Relaxed structures from a DFT study of one Ir atom on free-standing pristine monolayer InSe

They can include metastable forms and reference structures, such as a clean host or a free molecule. Learned potentials proposed many of the starting structures, and made any amorphous part.

A slab (In32IrSe32, net moment 3 μB), relaxed in r2SCAN+rVV10:
65
Lattice="16.0297 0 0 -8.0149 13.8821 0 0 0 19" pbc="T T F"
Se 14.004 1.141 6.446
Se -0.004 4.676 6.428
Se -3.98 11.563 6.428
Se 7.977 11.578 6.445
Se 1.997 1.168 6.531
Se 10 1.167 6.511
Se 8.011 4.64 6.495
Se 12.017 4.635 6.51
Se -2.007 8.111 6.485
Se 1.996 8.1 6.492
Se 5.998 8.099 6.511
Se 10.01 8.112 6.51
Se -0.015 11.583 6.492
Se 3.984 11.57 6.518
Se 5.962 1.191 6.592
Se 3.999 4.588 6.593
In -0.05 2.366 7.698
In -6.004 12.678 7.695
In 8.011 2.342 7.798
In 12.031 2.305 7.751
In -1.994 5.799 7.759
In 1.976 5.793 7.782
In 6.021 5.789 7.799
In 10.008 5.793 7.782
In 3.989 9.25 7.787
In -4.002 9.279 7.759
In -0.005 9.266 7.766
In 7.999 9.288 7.752
In -2.022 12.719 7.781
In 1.977 12.734 7.787
In 5.999 12.733 7.766
In 3.949 2.293 7.921
In 12.083 2.305 10.544
In -0.062 2.353 10.481
In -1.984 5.799 10.546
In -3.997 9.289 10.547
In 8.026 9.337 10.546
In -6.021 12.677 10.477
In 8.051 2.35 10.578
In 1.988 5.781 10.568
In 6.047 5.822 10.579
In 10.023 5.803 10.568
In 3.981 9.237 10.57
In -0.004 9.267 10.556
In -2.028 12.736 10.568
In 1.96 12.735 10.57
In 5.946 12.703 10.552
In 3.952 2.296 10.734
Se 6.079 1.162 11.849
Se 10.062 1.175 11.829
Se -0.014 4.609 11.839
Se 12.044 4.628 11.813
Se 4.033 4.706 11.849
Se -2.012 8.108 11.823
Se 1.975 8.087 11.846
Se 10.018 8.14 11.813
Se 6.037 8.151 11.829
Se 3.931 11.541 11.827
Se -4.044 11.59 11.838
Se -0.038 11.571 11.846
Ir 0.412 0.252 11.876
Se 8.036 4.656 11.868
Se 13.93 1.024 12.028
Se 7.838 11.577 12.03
Se 2.312 1.352 12.572

A slab (In32IrSe32, net moment 3 μB), relaxed in r2SCAN+rVV10:
65
Lattice="16.0297 0 0 -8.0149 13.8821 0 0 0 19" pbc="T T F"
Se -0.002 4.868 6.428
Se 2.138 1.08 6.57
Se 13.89 1.08 6.568
Se 4.011 4.627 6.825
Se 8.013 4.648 6.774
Se 12.016 4.628 6.828
Se -2.02 8.125 6.829
Se 2.017 8.124 6.828
Se 6.026 8.13 6.809
Se 10.002 8.13 6.808
Se -0.001 11.584 6.79
Se 6 1.164 6.863
Se 10.029 1.164 6.862
Se -4.046 11.601 6.916
Se 4.043 11.601 6.913
Se 8.014 11.636 6.939
In -0.002 2.405 7.214
In -1.957 5.771 8.031
In 1.955 5.77 8.029
In 3.954 2.31 8.09
In 12.074 2.309 8.09
In 8.014 2.355 8.084
In 6.028 5.812 8.076
In 9.997 5.813 8.076
In -4.031 9.253 8.122
In -0.001 9.284 8.086
In 4.027 9.253 8.12
In 8.014 9.274 8.129
In -1.98 12.719 8.126
In 1.978 12.72 8.124
In -6.02 12.823 8.203
In 6.017 12.822 8.201
In 0 2.383 9.94
In 3.992 2.276 10.911
In 8.016 2.34 10.852
In 12.039 2.277 10.911
In -1.926 5.661 10.851
In 1.923 5.66 10.85
In 6.032 5.811 10.861
In 9.993 5.812 10.861
In -4.007 9.211 10.895
In -0.001 9.237 10.869
In 4.005 9.211 10.893
In 8.015 9.293 10.915
In -1.977 12.689 10.906
In 1.974 12.689 10.905
In -6.007 12.896 11.031
In 6.003 12.893 11.028
Se 6.053 1.149 12.122
Se 9.979 1.149 12.122
Se -0.001 4.356 12.148
Se 4.013 4.637 12.084
Se 12.013 4.638 12.084
Se -1.98 8.001 12.1
Se 1.979 8.001 12.098
Se -3.993 11.526 12.142
Se 3.99 11.526 12.141
Se 8.013 4.638 12.153
Se 6.021 8.097 12.178
Se 10.007 8.098 12.18
Se -0.001 11.516 12.204
Se 8.013 11.614 12.178
Ir 0.003 1.731 12.284
Se 2.319 1.132 12.572
Se 13.715 1.132 12.568

A slab (In32IrSe32, net moment 1 μB), relaxed in r2SCAN+rVV10:
65
Lattice="16.0297 0 0 -8.0149 13.8821 0 0 0 19" pbc="T T F"
Se -0.002 4.772 6.468
Se 2.012 1.103 6.638
Se 14.013 1.103 6.637
Se -2.019 8.151 6.646
Se 2.016 8.151 6.646
Se 5.978 1.161 6.744
Se 10.047 1.16 6.743
Se 3.99 4.581 6.697
Se 8.013 4.606 6.653
Se 12.036 4.581 6.697
Se 6.002 8.063 6.662
Se 10.024 8.064 6.662
Se 8.013 11.532 6.727
Se -4.045 11.595 6.742
Se -0.002 11.603 6.677
Se 4.042 11.595 6.743
In -0.003 2.433 7.653
In -1.988 5.821 7.881
In 1.984 5.822 7.881
In 6.01 5.752 7.942
In 10.016 5.752 7.941
In -0.002 9.282 7.933
In 3.941 2.281 8.004
In 8.013 2.318 7.968
In 12.084 2.282 8.004
In 8.013 9.194 7.95
In -4.031 9.252 7.959
In 4.028 9.252 7.959
In -6.056 12.721 8.047
In -2.007 12.715 7.994
In 2.003 12.716 7.995
In 6.052 12.722 8.047
In -0.003 2.587 10.414
In 8.015 2.306 10.743
In 5.997 5.718 10.726
In 10.03 5.717 10.725
In -2.003 5.841 10.673
In 2 5.841 10.673
In 8.014 9.081 10.733
In -4.042 9.26 10.74
In -0.001 9.284 10.722
In 4.04 9.259 10.74
In 3.917 2.251 10.813
In 12.113 2.25 10.813
In -6.204 12.726 10.847
In -2.027 12.712 10.775
In 2.024 12.713 10.776
In 6.201 12.727 10.846
Ir -0.001 0.66 12.016
Se 6.012 1.159 12.018
Se 10.017 1.16 12.019
Se 3.952 4.622 11.98
Se 8.014 4.606 12.025
Se 12.075 4.621 11.98
Se -0.002 4.704 11.961
Se 5.979 8.006 12.02
Se 10.049 8.006 12.019
Se -2.008 8.121 11.986
Se 2.005 8.12 11.986
Se -4.069 11.571 11.998
Se -0.001 11.568 12.041
Se 4.066 11.571 11.997
Se 8.013 11.271 12.152
Se 2.271 1.039 12.53
Se 13.758 1.038 12.532

A slab (In32IrSe32, net moment 3 μB), relaxed in r2SCAN+rVV10:
65
Lattice="16.0297 0 0 -8.0149 13.8821 0 0 0 19" pbc="T T F"
Se 13.811 1.036 6.423
Se 2.128 1.077 6.566
Se -0.007 4.777 6.567
Se 9.978 1.153 6.815
Se 7.973 4.622 6.799
Se 12.012 4.63 6.815
Se 5.985 8.068 6.8
Se 9.994 8.086 6.765
Se 3.984 11.54 6.817
Se -0.022 11.558 6.782
Se 8.011 11.564 6.818
Se 5.955 1.171 6.909
Se 3.943 4.592 6.932
Se 1.987 8.049 6.905
Se -2.01 8.081 6.854
Se -4.027 11.572 6.856
In -0.088 2.264 7.219
In 12.045 2.278 8.019
In 5.99 12.77 8.021
In 7.998 2.331 8.112
In -1.982 5.737 8.083
In 5.99 5.774 8.122
In 9.979 5.785 8.066
In -4.049 9.23 8.075
In 4.012 9.236 8.111
In 7.994 9.224 8.067
In -0.014 9.276 8.117
In -1.995 12.705 8.118
In 1.971 12.709 8.076
In -6.04 12.772 8.085
In 3.911 2.271 8.198
In 1.919 5.729 8.194
In -0.068 2.264 9.945
In 12.155 2.307 10.839
In -4.033 9.234 10.843
In 6.071 12.851 10.841
In 8.044 2.331 10.885
In -1.97 5.781 10.903
In 5.972 5.764 10.907
In 9.977 5.79 10.851
In 7.999 9.221 10.852
In 0.01 9.295 10.897
In 4.038 9.278 10.885
In -1.967 12.719 10.898
In 2.012 12.732 10.859
In -5.99 12.754 10.907
In 3.85 2.227 11.025
In 1.852 5.71 11.02
Se 6.046 1.164 12.133
Se 10.105 1.181 12.091
Se 14.251 1.292 12.132
Se 12.001 4.626 12.077
Se -2.021 8.129 12.114
Se 2.027 8.135 12.136
Se 10.003 8.091 12.143
Se -3.984 11.528 12.114
Se 4.071 11.637 12.091
Se 8.002 11.557 12.077
Se 3.963 4.608 12.173
Se 8.004 4.635 12.169
Se 6.012 8.089 12.168
Se 0.038 11.593 12.193
Ir 0.516 2.592 12.284
Se 2.19 0.885 12.577
Se -0.135 4.899 12.552

A slab (In32IrSe32, net moment 1 μB), relaxed in r2SCAN+rVV10:
65
Lattice="16.0297 0 0 -8.0149 13.8821 0 0 0 19" pbc="T T F"
Se 3.918 11.518 6.472
Se 14.099 1.212 6.634
Se 8.063 4.656 6.649
Se 1.996 8.081 6.642
Se -0.02 11.572 6.642
Se 8.098 11.606 6.634
Se 2.066 1.194 6.726
Se 6.077 1.185 6.657
Se 10.098 1.185 6.695
Se 0.026 4.603 6.738
Se 12.065 4.618 6.741
Se 4.064 4.672 6.657
Se -2.002 8.1 6.672
Se 10.03 8.141 6.741
Se 6.074 8.154 6.695
Se -4.017 11.605 6.738
In 5.942 12.687 7.656
In 8.072 2.349 7.938
In 4.093 2.364 7.946
In 6.069 5.818 7.938
In 0.007 9.26 7.929
In 3.997 9.27 7.882
In 2.01 12.71 7.882
In 0.056 2.299 8.045
In 12.114 2.292 8
In -1.964 5.808 7.99
In 2.047 5.787 7.955
In 10.044 5.8 7.965
In -3.968 9.28 7.99
In 8.041 9.346 8
In -5.997 12.783 8.045
In -1.981 12.764 7.955
In 5.805 12.607 10.417
In 4.19 2.42 10.728
In 8.108 2.353 10.722
In 2.046 5.77 10.736
In 6.091 5.847 10.722
In 10.053 5.806 10.739
In 3.984 9.244 10.674
In 0.003 9.258 10.719
In 1.982 12.712 10.674
In -1.996 12.77 10.736
In 0.121 2.162 10.843
In 12.151 2.284 10.809
In -1.954 5.789 10.771
In -3.98 9.298 10.771
In 8.053 9.383 10.808
In -6.083 12.908 10.843
Se 10.08 1.132 11.978
Se 6.136 1.194 12.016
Se 0.056 4.589 11.99
Se 12.047 4.644 12.014
Se 4.101 4.719 12.016
Se 8.062 4.656 12.02
Se -1.977 8.115 12.036
Se 2.011 8.1 11.985
Se 10.044 8.113 12.014
Se 6.019 8.165 11.978
Se 3.97 11.548 11.961
Se -4.014 11.638 11.99
Se 0.004 11.576 11.985
Ir 7.474 13.571 12.018
Se 2.293 1.325 12.143
Se 14.019 1.462 12.528
Se 8.275 11.412 12.528

A slab (In32IrSe32, net moment 3 μB), relaxed in r2SCAN+rVV10:
65
Lattice="16.0297 0 0 -8.0149 13.8821 0 0 0 19" pbc="T T F"
Se 1.979 1.185 6.444
Se 14.031 1.185 6.444
Se -3.988 11.549 6.429
Se 3.965 11.548 6.427
Se 5.997 1.158 6.51
Se 10.012 1.158 6.51
Se -0.01 4.647 6.519
Se 4.003 4.639 6.511
Se 8.005 4.625 6.494
Se 12.007 4.639 6.51
Se -2.022 8.104 6.493
Se 2 8.104 6.492
Se -0.012 11.566 6.485
Se 8.003 11.569 6.531
Se 6.043 8.125 6.593
Se 9.966 8.124 6.591
In -5.967 12.744 7.697
In 5.942 12.743 7.696
In -0.01 2.319 7.766
In 3.972 2.311 7.751
In 8.005 2.319 7.781
In 12.037 2.311 7.751
In -2.022 5.804 7.787
In 2.001 5.804 7.787
In 6.015 5.774 7.799
In 9.995 5.774 7.798
In -4.01 9.274 7.782
In -0.01 9.254 7.766
In 3.988 9.275 7.781
In -2.02 12.71 7.76
In 1.998 12.71 7.758
In 8.005 9.316 7.921
In 3.947 2.267 10.544
In 12.065 2.264 10.544
In -2.027 12.701 10.547
In 2.002 12.701 10.546
In -5.974 12.761 10.479
In 5.945 12.758 10.477
In 8.004 2.302 10.567
In -0.009 2.386 10.552
In 6.001 5.737 10.578
In 10.009 5.735 10.577
In -2.03 5.818 10.57
In 2.01 5.819 10.57
In -4.027 9.272 10.568
In -0.01 9.254 10.556
In 4.006 9.272 10.567
In 8.008 9.313 10.734
Se 5.977 1.138 11.813
Se 10.032 1.138 11.812
Se 3.978 4.582 11.829
Se 12.032 4.58 11.828
Se -0.01 4.711 11.828
Se 5.959 8.039 11.848
Se -2.022 8.131 11.845
Se 2.002 8.131 11.846
Se -4.044 11.591 11.839
Se -0.012 11.572 11.823
Se 4.017 11.591 11.839
Se 8.005 4.596 11.868
Se 10.052 8.036 11.85
Ir 7.999 13.4 11.875
Se 1.913 1.306 12.026
Se 14.099 1.309 12.03
Se 8.01 11.205 12.573

A slab (In32IrSe32, net moment 3 μB), relaxed in r2SCAN+rVV10:
65
Lattice="16.0297 0 0 -8.0149 13.8821 0 0 0 19" pbc="T T F"
Se 8.013 11.47 6.428
Se 2.118 1.207 6.492
Se 13.907 1.207 6.492
Se 5.98 8.063 6.733
Se 10.046 8.063 6.733
Se 10.019 1.17 6.85
Se 4.014 4.601 6.835
Se 8.013 4.63 6.76
Se 12.012 4.601 6.834
Se -1.973 8.035 6.795
Se 1.969 8.035 6.795
Se -0.002 11.539 6.786
Se 6.006 1.17 6.85
Se -4.04 11.577 6.916
Se 4.036 11.577 6.917
Se -0.002 4.349 7.141
In -6.194 12.829 7.846
In 6.191 12.829 7.847
In 8.013 9.289 7.895
In -0.002 1.788 8.032
In -3.998 9.195 8.044
In 3.994 9.194 8.044
In 3.923 2.265 8.078
In 8.013 2.35 8.086
In 12.102 2.265 8.078
In -2.02 5.734 8.12
In 2.016 5.734 8.12
In 6.025 5.78 8.061
In 10.001 5.779 8.061
In -0.002 9.23 8.084
In -1.975 12.73 8.083
In 1.971 12.73 8.083
Ir 8.014 13.548 9.71
In 8.014 9.354 10.685
In 6.047 5.842 10.844
In 9.981 5.841 10.844
In -3.993 9.212 10.818
In 3.991 9.211 10.818
In 3.976 2.356 10.907
In 8.014 2.389 10.86
In 12.052 2.356 10.906
In -2.029 5.774 10.882
In 2.027 5.774 10.882
In -0.001 9.25 10.879
In -1.918 12.764 10.854
In 1.916 12.764 10.854
In -5.795 13.029 11.001
In 5.793 13.029 11.001
In -0.001 1.903 11.208
Se 8.014 11.723 11.869
Se -0.001 4.467 11.975
Se 6.031 1.194 12.118
Se 9.997 1.194 12.118
Se 4.067 4.686 12.147
Se 11.961 4.686 12.147
Se 6.067 8.188 12.068
Se 9.96 8.188 12.067
Se -3.955 11.567 12.06
Se 3.953 11.567 12.059
Se 8.014 4.683 12.165
Se -2.003 8.094 12.165
Se 2.001 8.094 12.166
Se -0.001 11.555 12.192
Se 2.224 1.277 12.572
Se 13.804 1.277 12.572

A slab (In32IrSe32, net moment 3 μB), relaxed in r2SCAN+rVV10:
65
Lattice="16.0297 0 0 -8.0149 13.8821 0 0 0 19" pbc="T T F"
Se 2.011 1.149 6.812
Se 10.005 1.148 6.809
Se 6.006 1.155 6.836
Se 14.017 1.153 6.795
Se -0.002 4.635 6.811
Se 4.004 4.626 6.835
Se 8.013 4.624 6.835
Se 12.018 4.639 6.81
Se -2.006 8.092 6.833
Se 2.002 8.095 6.828
Se 6.011 8.101 6.832
Se 10.014 8.099 6.827
Se -4.013 11.568 6.838
Se 0.002 11.568 6.837
Se 3.995 11.561 6.812
Se 8.024 11.564 6.813
In 0.033 2.331 8.078
In 4.001 2.312 8.11
In 8.014 2.307 8.106
In 11.979 2.336 8.078
In -2.007 5.769 8.102
In 1.998 5.784 8.105
In 6.01 5.788 8.106
In 10.017 5.788 8.102
In -4.011 9.25 8.104
In -0.002 9.252 8.106
In 4.001 9.255 8.103
In 8.014 9.262 8.106
In -6.02 12.731 8.109
In -2.002 12.722 8.11
In 2.012 12.731 8.109
In 6.009 12.679 8.082
Ir 14.021 1.157 9.5
In 0.034 2.331 10.918
In 4.008 2.312 10.895
In 8.018 2.314 10.893
In 11.981 2.342 10.916
In -2.006 5.775 10.884
In 1.999 5.781 10.888
In 6.005 5.785 10.891
In 10.021 5.787 10.887
In -4.004 9.258 10.89
In 0.005 9.257 10.89
In 4.008 9.259 10.887
In 8.019 9.258 10.892
In -6.021 12.735 10.89
In -2.004 12.726 10.895
In 2.016 12.737 10.891
In 6.016 12.683 10.919
Se 2.014 1.153 12.187
Se 6.012 1.16 12.168
Se 10.009 1.155 12.188
Se 14.019 1.159 12.205
Se -0.003 4.64 12.181
Se 4.004 4.628 12.167
Se 8.014 4.631 12.159
Se 12.022 4.645 12.183
Se -2.001 8.095 12.158
Se 2.006 8.097 12.163
Se 6.012 8.102 12.163
Se 10.02 8.1 12.166
Se -4.011 11.573 12.162
Se 0.007 11.574 12.16
Se 3.998 11.565 12.182
Se 8.029 11.566 12.188

A slab (In32IrSe32, net moment 3 μB), relaxed in r2SCAN+rVV10:
65
Lattice="16.0297 0 0 -8.0149 13.8821 0 0 0 19" pbc="T T F"
Se 8.013 11.578 6.192
Se 6.02 1.17 7.11
Se 10.007 1.17 7.11
Se -0.001 4.635 7.12
Se 4.017 4.647 7.136
Se 8.013 4.643 7.11
Se 12.01 4.647 7.136
Se -2.005 8.105 7.13
Se 2.002 8.105 7.13
Se -4.036 11.588 7.136
Se 4.033 11.588 7.136
Se 2.003 1.129 7.152
Se 14.023 1.129 7.152
Se 6.051 8.171 7.241
Se 9.976 8.171 7.242
Se -0.001 11.584 7.173
In 8.013 9.744 8.148
In -6.344 12.538 8.095
In 6.341 12.538 8.095
In -0.002 2.31 8.377
In 4.013 2.308 8.388
In 8.013 2.331 8.395
In 12.014 2.309 8.388
In -2.002 5.79 8.403
In 1.999 5.79 8.403
In 6.033 5.806 8.408
In 9.994 5.806 8.408
In -3.987 9.293 8.412
In -0.002 9.252 8.412
In 3.984 9.293 8.412
In -2.041 12.751 8.401
In 2.038 12.751 8.401
Ir 8.013 11.71 10.058
In -0.002 2.263 11.145
In 4.047 2.333 11.167
In 8.013 2.326 11.187
In 11.98 2.333 11.167
In -1.993 5.762 11.191
In 1.99 5.762 11.191
In 6.02 5.76 11.183
In 10.006 5.76 11.183
In -0.001 9.232 11.2
In -3.957 9.255 11.185
In 3.954 9.255 11.185
In -1.983 12.749 11.183
In 1.98 12.749 11.183
In 8.013 9.392 11.323
In -5.93 12.626 11.341
In 5.927 12.626 11.341
Se 2.046 1.146 12.405
Se 13.981 1.146 12.405
Se 6.008 8.106 12.404
Se 10.019 8.106 12.404
Se 6.022 1.169 12.476
Se 10.005 1.169 12.476
Se -0.002 4.568 12.458
Se 4.01 4.63 12.469
Se 8.013 4.627 12.491
Se 12.016 4.63 12.469
Se -1.992 8.066 12.489
Se 1.989 8.066 12.489
Se -3.906 11.536 12.54
Se 3.903 11.536 12.539
Se -0.002 11.564 12.454
Se 8.013 11.648 12.808
